Relaxed structures: In0.375Ga0.625As/In0.5Al0.5As0.0625P0.9375 on In0.375Ga0.625As(001)

Each layer is strained to the substrate's lattice, and an alloy is one quasirandom cell.

Bulk In0.5Al0.5As0.0625P0.9375, strained in its (001) plane (8 Al, 1 As, 8 In and 15 P atoms), relaxed in r2SCAN+rVV10:
32
Lattice="8.2222 0 0 0 8.2222 0 0 0 11.0583" pbc="T T T"
In -0.001 0.033 0.603
Al 4.12 0.027 0.61
Al 0.029 4.078 0.623
Al 4.084 4.078 0.634
P 6.168 4.111 1.839
P 2.057 3.998 1.949
P 6.059 8.219 1.957
As 2.169 0.105 2.075
Al 2.082 2.135 3.438
In 6.128 2.094 3.397
In 2.087 6.086 3.437
In 6.128 6.126 3.401
P 0.097 2.068 4.735
P 4.002 2.181 4.849
P 8.21 6.164 4.852
P 4.117 6.055 4.966
In 0.039 0.04 6.276
In 4.075 0.04 6.279
In 0.03 4.079 6.289
Al 4.084 4.082 6.286
P 6.058 3.993 7.608
P 6.169 0.108 7.72
P 2.17 4.109 7.723
P 2.057 0 7.836
Al 2.088 2.085 9.038
Al 6.136 2.091 9.021
Al 2.089 6.134 9.046
In 6.133 6.124 9.027
P 8.219 2.175 10.244
P 4.118 2.061 10.356
P 0.104 6.051 10.354
P 4.006 6.158 10.466

A superlattice of the two layers (12 Al, 26 As, 15 Ga, 21 In and 22 P atoms), relaxed in r2SCAN:
96
Lattice="8.2222 0 0 0 8.2222 0 0 0 34.0481" pbc="T T T"
Ga 0.003 4.143 0.672
Ga 4.104 4.133 0.705
In 0.015 8.214 0.701
Ga 4.092 8.191 0.685
As 2.048 4.203 2.069
As 6.169 4.18 2.055
As 6.053 8.144 2.146
As 2.166 8.13 2.181
In 2.094 2.093 3.603
In 6.125 2.085 3.605
Ga 2.086 6.126 3.59
Ga 6.128 6.127 3.557
As 8.212 6.163 4.913
As 4.115 6.061 5.033
As 8.221 2.045 5.109
As 4.109 2.161 5.229
Ga 4.113 4.156 6.61
In 8.219 4.155 6.599
In 4.112 8.177 6.609
In 8.219 8.166 6.607
As 2.158 4.134 8.091
As 6.063 4.133 8.096
As 2.054 8.216 8.204
As 6.166 8.217 8.209
Ga 2.091 2.096 9.521
Ga 6.132 2.096 9.524
Ga 2.09 6.143 9.512
Ga 6.132 6.141 9.515
As 0.001 6.065 10.809
As 0 2.17 10.864
As 4.11 6.173 10.919
As 4.112 2.051 10.974
Ga 4.11 4.148 12.309
Ga 0.003 4.155 12.317
In 8.22 8.197 12.308
Ga 4.113 8.182 12.352
As 2.071 4.199 13.691
As 6.154 4.207 13.682
As 2.141 8.126 13.799
As 6.082 8.119 13.808
In 2.096 2.083 15.226
In 6.131 2.094 15.211
Ga 2.092 6.127 15.219
Ga 6.132 6.117 15.235
As 0.012 6.057 16.579
As 8.218 2.151 16.734
As 4.101 6.133 16.691
As 4.122 2.063 16.847
Al 0.016 4.132 18.127
Al 4.141 8.188 18.108
In 8.206 8.18 18.123
Al 4.101 4.125 18.153
P 2.054 4.046 19.445
P 6.172 4.144 19.368
P 6.054 8.19 19.489
As 2.176 0.068 19.565
Al 2.084 2.137 20.902
In 6.129 2.094 20.891
In 2.086 6.092 20.981
In 6.126 6.126 20.96
P 0.106 2.068 22.223
P 3.995 2.184 22.338
P 8.213 6.164 22.391
P 4.113 6.055 22.506
In 0.043 0.052 23.788
In 4.073 0.052 23.789
In 0.035 4.066 23.802
Al 4.081 4.073 23.798
P 6.057 3.988 25.117
P 6.17 0.111 25.229
P 2.173 4.104 25.237
P 2.057 0.002 25.349
Al 2.089 2.084 26.546
Al 6.136 2.089 26.53
In 6.132 6.123 26.537
Al 2.09 6.133 26.558
P 8.22 2.181 27.741
P 4.116 2.056 27.858
P 0.107 6.045 27.868
P 4.003 6.163 27.984
In 0.005 0.042 29.153
Al 4.117 0.038 29.189
Al 0.034 4.067 29.194
Al 4.084 4.068 29.19
P 6.159 4.091 30.391
P 6.075 0.015 30.511
P 2.072 3.973 30.519
As 2.151 0.132 30.65
In 6.129 6.125 31.916
In 6.13 2.096 31.981
In 2.081 6.087 31.954
Al 2.081 2.142 32.057
P 0.079 2.168 33.37
P 8.207 6.073 33.362
P 4.024 2.079 33.471
P 4.115 6.144 33.461
